Relaxed point defects in ScZr3N (Pm-3m)

Each is one defect in a periodic cell, named by the atoms that it adds and removes. Nearby atoms may have rearranged, and its site needn't be the most stable one. Unless it was free, the lattice is the bulk crystal's, which may come from another functional.

One interstitial Be atom (BeN16Sc16Zr48), relaxed in r2SCAN with the lattice free:
81
Lattice="-9.1142 -9.1775 0 -9.1142 0 -9.1775 -18.2284 -18.355 -18.355" pbc="T T T"
N -34.191 -25.285 -25.288
Sc -31.812 -22.959 -22.962
Sc -27.379 -22.959 -22.962
Sc -27.369 -18.387 -22.962
Zr -25.077 -16.179 -22.962
Zr -27.362 -20.668 -20.672
N -25.077 -20.674 -20.677
Zr -25.077 -18.395 -20.658
Zr -22.792 -16.083 -20.66
N -20.524 -16.077 -20.667
Zr -20.525 -13.781 -20.654
N -25.077 -16.107 -20.636
Sc -27.369 -22.959 -18.39
Zr -25.077 -20.654 -18.398
Sc -22.793 -18.37 -18.373
Zr -20.52 -16.08 -18.373
Sc -22.784 -13.781 -18.357
Zr -25.077 -16.086 -18.349
Zr -25.077 -22.959 -16.182
Zr -22.792 -20.657 -16.087
N -20.524 -20.663 -16.08
N -25.077 -20.633 -16.111
Zr -20.52 -18.37 -16.084
Zr -25.077 -18.346 -16.089
Zr -22.791 -16.072 -16.075
N -20.516 -16.077 -16.08
Zr -18.248 -16.083 -16.087
Zr -20.515 -13.781 -16.092
N -20.516 -11.486 -16.08
Zr -18.248 -11.479 -16.087
Zr -20.525 -20.651 -13.785
Sc -22.784 -18.353 -13.785
Zr -20.515 -16.089 -13.785
Sc -22.775 -13.781 -13.785
Sc -18.341 -13.781 -13.785
Be -15.963 -13.781 -13.785
Zr -15.963 -11.384 -13.785
Zr -15.963 -6.901 -13.785
Zr -20.52 -18.37 -11.486
N -20.516 -16.077 -11.489
Zr -18.248 -16.083 -11.483
N -20.516 -11.486 -11.489
Zr -18.248 -11.479 -11.483
N -15.963 -11.455 -11.459
Zr -13.678 -11.479 -11.483
N -11.409 -11.486 -11.489
Zr -15.963 -9.168 -11.48
Zr -13.677 -6.894 -11.494
Zr -11.401 -4.604 -11.477
Zr -15.963 -13.781 -11.387
Zr -15.963 -11.477 -9.171
Zr -11.405 -11.482 -9.196
Sc -13.679 -9.193 -9.196
Sc -9.132 -9.193 -9.196
Zr -15.963 -6.908 -9.22
Zr -11.405 -6.903 -9.196
Sc -13.67 -4.604 -9.213
Sc -9.141 -4.604 -9.179
Zr -15.963 -13.781 -6.904
Zr -13.677 -11.491 -6.898
Zr -15.963 -9.217 -6.912
Zr -11.405 -9.193 -6.906
Zr -13.678 -6.906 -6.909
N -11.409 -6.899 -6.903
Zr -9.134 -6.894 -6.898
N -6.848 -6.889 -6.892
Zr -11.41 -4.604 -6.915
Zr -9.134 -2.313 -6.898
N -6.848 -2.319 -6.892
Zr -11.401 -11.474 -4.607
Sc -13.67 -9.209 -4.607
Sc -9.141 -9.176 -4.607
Zr -11.41 -6.911 -4.607
Zr -6.848 -2.307 -4.607
Zr -11.405 -9.193 -2.308
Zr -9.134 -6.894 -2.317
N -6.848 -6.889 -2.322
Zr -6.848 -4.604 -2.31
Zr -4.563 -2.313 -2.317
Zr -2.291 -2.305 -0.018
Sc -0.018 -0.015 -0.018
